Relaxed structures: P4/nmm BaHBr(101) on F-43m AlAs(110)

3 cells of BaHBr(101) on 5 of AlAs(110), with [1-1-1] along [1-11]; the film is strained by +1.0% and −3.8% in the plane and +1.1% along its normal. The learned potential PET-MAD placed the film on the substrate, for up to three pairs of terminations. DFT then relaxed up to 6 Å on each side of the interface, with the rest of the substrate held and the rest of the film rigid, and the same atoms of each slab alone.

The interface (45 Al, 45 As, 30 Ba, 30 Br and 30 H atoms), relaxed in r2SCAN+rVV10:
180
Lattice="-8.0146 5.6672 0 -4.0073 -11.3344 0 0 0 50.4" pbc="T T F"
As -6.015 -7.254 6.894
As -10.022 -1.587 6.894
As -6.015 -1.587 6.894
As -2.008 -1.587 6.894
As -6.015 4.08 6.894
Al -8.018 -6.096 7.574
Al -4.011 -6.096 7.574
Al -8.018 -0.429 7.574
Al -4.011 -0.429 7.574
Al -8.018 5.238 7.574
Al -6.01 -8.486 9.016
Al -10.018 -2.819 9.016
Al -6.01 -2.819 9.016
Al -2.003 -2.819 9.016
Al -6.01 2.849 9.016
As -4.008 -9.909 9.13
As -8.015 -4.242 9.13
As -4.008 -4.242 9.13
As -8.015 1.426 9.13
As -4.008 1.426 9.13
As -6.01 -7.112 11.093
Al -8.013 -5.682 11.133
Al -4.006 -5.682 11.133
As -10.017 -1.445 11.093
As -6.01 -1.445 11.093
As -2.003 -1.445 11.093
Al -8.013 -0.015 11.133
Al -4.006 -0.015 11.133
As -6.01 4.222 11.093
Al -8.013 5.652 11.133
As -4.007 -9.918 13.115
Al -6.011 -8.501 13.115
As -8.015 -4.25 13.115
As -4.007 -4.25 13.115
Al -10.018 -2.834 13.115
Al -6.011 -2.834 13.115
Al -2.004 -2.834 13.115
As -8.015 1.417 13.115
As -4.007 1.417 13.115
Al -6.011 2.834 13.115
As -6.011 -7.084 15.119
Al -8.015 -5.667 15.119
Al -4.007 -5.667 15.119
As -10.018 -1.417 15.119
As -6.011 -1.417 15.119
As -2.004 -1.417 15.119
Al -8.015 0 15.119
Al -4.007 0 15.119
Al 0 0 15.119
As -6.011 4.25 15.119
As -4.007 -9.918 17.123
Al -6.011 -8.501 17.123
As -8.015 -4.25 17.123
As -4.007 -4.25 17.123
Al -10.018 -2.834 17.123
Al -6.011 -2.834 17.123
Al -2.004 -2.834 17.123
As -8.015 1.417 17.123
As -4.007 1.417 17.123
Al -6.011 2.834 17.123
Al -4.022 -11.318 19.137
Al -8.021 -5.687 19.117
Al -4.011 -5.702 19.095
As -5.994 -1.446 19.138
As -2.011 -1.412 19.108
Al -7.994 -0.027 19.09
Al -4.015 0.008 19.094
As -6.019 -7.106 19.158
As -10.007 -1.442 19.158
As -6.035 4.251 19.157
As -4.04 1.487 21.046
As -4.039 -9.881 21.145
As -8.01 -4.288 21.128
As -4.001 -4.285 21.087
Al -1.995 -2.881 21.07
As -7.997 1.406 21.067
Al -6.025 -8.441 21.249
Al -10.009 -2.874 21.179
Al -6.025 -2.863 21.159
Al -6.04 2.907 21.235
Al -4.03 -0.259 22.715
Al -3.946 -5.916 22.889
Al -8.038 -0.228 22.859
Al -0.088 -0.096 23.026
Al -7.989 -5.756 23.084
As -2.023 -1.547 23.057
As -6.036 -1.546 23.214
As -9.987 -1.657 23.317
As -5.975 -7.143 23.381
As -6.041 4.215 23.361
H -8.035 -4.782 24.498
H -4.278 -10.645 24.57
Br -3.778 1.31 24.602
Br -8.137 1.342 24.779
Br -3.676 -4.329 24.9
Ba -10.137 -5.276 25.958
Ba -6.348 -3.26 26.04
H -4.817 -1.392 26.048
Ba -2.399 -1.524 26.181
Ba -5.823 -8.62 26.539
Ba -9.977 -0.807 26.559
Ba -5.833 0.724 26.832
H -3.261 -8.726 27.049
H -7.497 -1.217 27.315
H -3.228 0.689 27.528
Br -8.806 -7.65 27.889
Br -4.947 -5.811 28
Br -8.905 1.843 28.152
Br -0.284 -0.186 28.47
Br -8.441 -4.019 28.572
Br -4.464 -2.169 28.847
H -5.878 -8.628 29.316
H -9.947 -1.06 29.289
H -5.904 0.83 29.45
Ba -3.362 -8.753 30.005
Ba -7.408 -1.223 30.075
Ba -3.325 0.662 30.1
Ba -6.992 -6.49 30.519
Ba -2.985 -4.601 30.519
Ba -6.992 2.955 30.519
H -4.449 -6.634 31.272
H -8.456 0.923 31.272
H -4.449 2.812 31.272
Br -9.973 -5.571 31.888
Br -5.966 -3.682 31.888
Br -1.958 -1.793 31.888
Br -5.481 -9.483 32.599
Br -9.489 -1.926 32.599
Br -5.481 -0.037 32.599
H -7 -6.533 33.212
H -2.993 -4.644 33.212
H -7.001 2.912 33.212
Ba -4.458 -6.677 33.965
Ba -8.465 0.88 33.965
Ba -4.458 2.769 33.965
Ba -8.094 -4.413 34.409
Ba -4.086 -2.524 34.409
Ba -8.094 5.032 34.409
H -9.557 -6.446 35.162
H -5.55 -4.557 35.162
H -1.543 -2.668 35.162
Br -11.074 -3.494 35.778
Br -7.067 -1.606 35.778
Br -3.06 0.284 35.778
Br -6.583 -7.406 36.488
Br -2.575 -5.517 36.488
Br -6.583 2.04 36.488
H -8.102 -4.456 37.102
H -4.095 -2.567 37.102
H -8.102 4.989 37.102
Ba -9.566 -6.489 37.855
Ba -5.559 -4.6 37.855
Ba -1.552 -2.711 37.855
Ba -5.188 -9.893 38.299
Ba -9.195 -2.337 38.299
Ba -5.188 -0.447 38.299
H -10.657 -4.355 39.043
H -6.65 -2.466 39.043
H -2.643 -0.577 39.043
Br -4.14 -7.087 39.696
Br -8.147 0.469 39.696
Br -4.14 2.358 39.696
Br -7.686 -5.298 40.306
Br -3.679 -3.408 40.306
Br -7.686 4.148 40.306
H -5.174 -9.931 41.097
H -9.181 -2.375 41.097
H -5.174 -0.486 41.097
Ba -10.651 -4.413 41.709
Ba -6.643 -2.524 41.709
Ba -2.636 -0.635 41.709
Ba -6.298 -7.707 42.271
Ba -2.29 -5.818 42.271
Ba -6.298 1.738 42.271
H -3.685 -7.992 42.915
H -7.693 -0.436 42.915
H -3.685 1.453 42.915
Br -9.248 -6.752 43.509
Br -5.241 -4.863 43.509
Br -1.234 -2.974 43.509

The strained slab of P4/nmm BaHBr(101) alone (30 Ba, 30 Br and 30 H atoms), relaxed in r2SCAN+rVV10:
90
Lattice="-8.0146 5.6672 0 -4.0073 -11.3344 0 0 0 32" pbc="T T F"
Br -7.322 -6.232 6.691
Br -3.314 -4.343 6.692
Br -7.322 3.214 6.691
H -4.87 -10.635 7.28
H -8.877 -3.078 7.282
H -4.87 -1.189 7.283
Ba -10.265 -5.282 7.916
Ba -6.258 -3.393 7.917
Ba -2.251 -1.504 7.916
Ba -5.919 -8.568 8.473
Ba -9.926 -1.011 8.474
Ba -5.919 0.879 8.474
H -3.38 -8.708 9.071
H -7.387 -1.152 9.072
H -3.381 0.737 9.071
Br -8.881 -7.683 9.88
Br -4.873 -5.795 9.881
Br -8.88 1.762 9.881
Br -8.416 -4.009 10.481
Br -4.408 -2.12 10.481
Br -0.402 -0.231 10.481
H -5.913 -8.628 11.134
H -9.92 -1.072 11.134
H -5.912 0.817 11.134
Ba -3.372 -8.762 11.876
Ba -7.38 -1.206 11.875
Ba -3.372 0.683 11.876
Ba -6.994 -6.482 12.337
Ba -2.987 -4.593 12.337
Ba -6.994 2.963 12.337
H -4.45 -6.626 13.09
H -8.458 0.931 13.09
H -4.451 2.82 13.09
Br -9.975 -5.563 13.706
Br -5.968 -3.674 13.706
Br -1.96 -1.785 13.706
Br -5.483 -9.475 14.416
Br -9.491 -1.918 14.416
Br -5.483 -0.029 14.416
H -7.002 -6.525 15.03
H -2.995 -4.636 15.03
H -7.002 2.92 15.03
Ba -4.46 -6.669 15.783
Ba -8.467 0.887 15.783
Ba -4.46 2.776 15.783
Ba -8.095 -4.405 16.227
Ba -4.088 -2.516 16.227
Ba -8.095 5.04 16.227
H -9.559 -6.438 16.98
H -5.552 -4.549 16.98
H -1.545 -2.66 16.98
Br -11.076 -3.487 17.596
Br -7.069 -1.597 17.596
Br -3.062 0.292 17.596
Br -6.585 -7.398 18.306
Br -2.577 -5.509 18.306
Br -6.585 2.047 18.306
H -8.104 -4.448 18.92
H -4.096 -2.559 18.92
H -8.104 4.997 18.92
Ba -9.568 -6.481 19.673
Ba -5.561 -4.592 19.673
Ba -1.554 -2.703 19.673
Ba -5.189 -9.885 20.117
Ba -9.197 -2.329 20.117
Ba -5.189 -0.44 20.117
H -10.659 -4.347 20.861
H -6.652 -2.458 20.861
H -2.644 -0.569 20.861
Br -4.142 -7.079 21.514
Br -8.149 0.477 21.514
Br -4.142 2.366 21.514
Br -7.688 -5.29 22.124
Br -3.681 -3.4 22.124
Br -7.688 4.156 22.124
H -5.176 -9.923 22.915
H -9.183 -2.367 22.915
H -5.176 -0.478 22.915
Ba -10.653 -4.405 23.527
Ba -6.645 -2.516 23.527
Ba -2.638 -0.627 23.527
Ba -6.3 -7.699 24.089
Ba -2.292 -5.81 24.089
Ba -6.3 1.746 24.089
H -3.687 -7.984 24.733
H -7.695 -0.428 24.733
H -3.687 1.461 24.733
Br -9.25 -6.744 25.327
Br -5.243 -4.855 25.327
Br -1.235 -2.966 25.327
